Relaxed surfaces of Ga4NP3 (Amm2)

Miller indices refer to the conventional cell with roughly a = 3.7 Å, b = 7.4 Å, c = 10.4 Å. A slab's termination, or an adsorbate's site, needn't be the most stable one. Unless it was free, the lattice is the bulk crystal's, which may come from another functional.

A (100) slab (12 Ga, 3 N and 9 P atoms), relaxed in r2SCAN+rVV10 with the first 8 atoms held:
24
Lattice="6.3812 0 0 -2.1046 6.0241 0 0 0 23.1525" pbc="T T F"
P 3.245 2.226 10.655
Ga -1.013 3.219 10.655
N -1.007 5.245 10.655
Ga 0.903 5.919 10.655
P 0.024 2.245 12.498
Ga 2.161 2.996 12.498
P 2.165 5.261 12.498
Ga -1.914 5.889 12.498
P 3.043 2.37 6.553
Ga 2.774 0.142 7.29
Ga 5.058 3.358 7.29
N -0.948 5.203 7.449
Ga 2.191 2.975 8.683
P 0.033 2.215 8.791
P 2.196 5.262 8.791
Ga -1.926 5.898 8.967
N -1.013 5.249 14.225
P 3.25 2.223 14.388
Ga -0.984 3.204 14.426
Ga 0.927 5.896 14.426
Ga 6.245 0.097 15.52
Ga 1.895 3.185 15.925
P -0.096 2.254 16.425
P 2.116 5.371 16.425

A (124) slab (24 Ga, 6 N and 18 P atoms), relaxed in r2SCAN+rVV10 with the first 16 atoms held:
48
Lattice="7.3688 0 0 -0.0178 10.4353 0 0 0 23.4743" pbc="T T F"
Ga 3.641 5.353 10.654
P 1.822 3.912 10.828
Ga 7.34 5.218 10.832
P 1.811 9.132 10.826
N 5.479 9.131 10.844
Ga 3.825 10.3 10.846
P 5.48 3.913 10.852
Ga 7.204 0 10.978
Ga 5.484 7.959 12.497
P 3.671 1.303 12.668
N 7.34 1.301 12.686
Ga 5.685 2.47 12.688
P 3.665 6.517 12.67
P 7.323 6.519 12.694
Ga 1.814 7.823 12.674
Ga 1.678 2.605 12.82
P 5.443 3.984 6.838
P 1.843 8.767 6.788
P 5.436 8.738 6.944
Ga 3.635 10.042 7.341
Ga 0.129 4.908 7.527
Ga 7.334 9.886 7.487
N 1.887 4.216 7.598
Ga 3.559 5.133 7.73
Ga 1.845 2.705 8.828
Ga 5.509 2.696 8.815
P 3.687 1.278 8.893
P 7.341 1.276 8.929
Ga 2.01 7.726 8.935
P 7.31 6.629 9.025
N 3.663 6.593 9.092
Ga 5.296 7.874 9.159
Ga 7.348 0.211 14.413
N 1.808 3.895 14.438
P 5.523 3.882 14.539
Ga 3.48 5.076 14.531
P 5.512 9.158 14.532
Ga 0.171 5.075 14.588
P 1.783 9.18 14.582
Ga 3.67 0.085 14.694
Ga 1.841 2.581 15.872
N 3.59 6.438 15.922
Ga 5.336 7.191 15.87
Ga 1.927 7.338 15.994
Ga 5.517 2.292 16.153
P 0.103 1.256 16.553
P 3.567 1.328 16.74
P 0.008 6.179 16.665

A (010) slab (12 Ga, 3 N and 9 P atoms), relaxed in r2SCAN+rVV10 with the first 8 atoms held:
24
Lattice="3.685 0 0 0 10.4067 0 0 0 23.3666" pbc="T T F"
Ga 1.843 2.514 10.664
P 0 3.923 10.858
P 0 9.127 10.854
Ga 1.843 7.717 11.048
Ga 0 0.028 12.703
P 1.843 1.357 12.703
Ga 0 5.437 12.703
N 1.843 6.549 12.703
P 0 3.678 6.915
P 0 9.596 6.909
Ga 1.843 8.393 7.558
Ga 1.843 2.581 7.689
Ga 0 5.116 8.808
Ga 0 0.257 9.013
P 1.843 6.534 8.953
N 1.843 1.288 9.123
Ga 1.843 7.62 14.419
P 0 9.021 14.541
P 0 4.026 14.646
Ga 1.843 2.615 14.688
Ga 0 0.494 15.936
N 1.843 1.226 16.022
Ga 0 5.635 16.269
P 1.843 6.853 16.725

A (111) slab (16 Ga, 4 N and 12 P atoms), relaxed in r2SCAN+rVV10 with the first 13 atoms held:
32
Lattice="6.3812 0 0 2.1046 7.0618 0 0 0 25.3439" pbc="T T F"
Ga 3.373 0.871 10.16
N 5.284 0.297 10.512
P 6.357 3.838 10.505
Ga 7.394 5.631 11.569
Ga 6.191 1.808 11.747
P 2.112 1.272 12.075
P 3.136 4.784 12.087
Ga 3.373 2.794 13.304
Ga 4.22 6.402 13.257
P 6.357 5.761 13.649
N 5.284 2.22 13.655
Ga 5.289 0.492 14.712
Ga 6.191 3.73 14.891
P 6.515 1.724 7.09
Ga 4.78 3.121 7.144
Ga 5.522 5.454 7.355
N 7.303 5.464 7.868
Ga 1.073 3.596 8.382
Ga 8.176 6.996 8.611
P 3.228 2.834 8.843
P 4.144 6.524 8.89
Ga 4.214 4.536 10.062
P 2.117 3.153 15.224
P 3.155 6.749 15.391
Ga 3.256 4.685 16.531
Ga 2.031 1.368 16.658
N 5.244 4.139 16.671
P 4.26 0.674 16.909
Ga 6.558 5.422 17.421
Ga 5.612 2.456 17.614
P 1.927 4.485 18.575
P 1.225 2.353 18.707
